Relaxed point defects in SnGeO4 (Cmmm)

Each is one defect in a periodic cell, named by the atoms that it adds and removes. Nearby atoms may have rearranged, and its site needn't be the most stable one. Unless it was free, the lattice is the bulk crystal's, which may come from another functional.

One interstitial Mg atom (Ge13MgO52Sn13, charge +2), loosely relaxed in r2SCAN:
79
Lattice="-6.4284 6.5445 3.0432 3.2142 3.2723 9.1296 3.2142 9.8168 0" pbc="T T T"
O -1.86 3.231 1.538
Ge 0.003 3.284 1.522
O 1.301 6.527 1.515
O -1.354 6.587 1.521
Ge 0.001 9.816 1.531
O 1.87 9.851 1.519
Sn -0.023 6.549 3.043
O -3.258 7.752 3.038
Sn -3.263 9.826 3.03
O -3.247 14.294 3.044
O 0.011 2.093 3.072
O -0.07 4.487 3.059
O -3.165 5.338 3.079
Sn -6.379 6.535 3.07
O 3.191 7.759 3.073
O 0.068 8.613 3.059
Sn 3.159 9.849 3.067
O -0.003 11.007 3.068
O -3.18 11.884 3.059
Sn 0.051 13.077 3.078
Ge 0.061 3.328 4.547
O -1.911 9.75 4.535
Ge -0.072 9.771 4.546
O -1.394 13.158 4.502
O 1.898 3.343 4.559
O 1.314 6.496 4.562
Ge 3.16 6.487 4.573
Ge -3.211 6.605 4.562
O -1.336 6.608 4.575
O -4.568 9.87 4.581
Ge -3.276 13.108 4.551
O -1.872 16.344 4.615
O 1.9 9.964 4.707
O 1.318 12.941 4.71
O -0.015 4.461 6.098
Sn 0 6.545 6.096
O 3.129 7.666 6.1
O -3.216 7.782 6.096
O 0.015 8.628 6.092
Sn 3.487 9.604 6.091
Sn -3.202 9.837 6.086
O -0.218 11.049 6.086
Mg 1.607 11.453 6.097
O -3.181 11.903 6.075
O 3.432 11.857 6.1
Sn -0.272 13.3 6.099
O 0.087 15.24 6.091
O 1.897 9.966 7.483
O 1.315 12.941 7.485
O -1.817 16.31 7.536
O 1.338 6.483 7.614
Ge 3.212 6.483 7.629
O -1.313 6.594 7.627
O -1.898 9.748 7.632
Ge -0.061 9.759 7.644
Ge 3.286 13.138 7.645
Ge 0.056 16.418 7.618
O 1.911 3.338 7.654
O 4.609 9.75 7.687
O -1.396 13.139 7.697
Sn 0.025 6.541 9.144
O 3.167 7.752 9.11
O 0.071 8.603 9.133
Sn -3.225 9.797 9.149
Sn 3.167 9.829 9.116
O -0.009 10.995 9.116
O -3.214 11.852 9.137
O 3.217 11.9 9.121
Sn 0.054 13.056 9.125
O 3.148 14.293 9.134
O 0.024 15.147 9.117
O 3.258 5.337 9.154
O -0.032 17.548 9.158
O -1.342 13.106 10.619
O -1.859 9.763 10.652
Ge -0.002 9.808 10.67
O 1.347 13.055 10.67
Ge 0.063 16.343 10.682
O 1.916 16.379 10.676
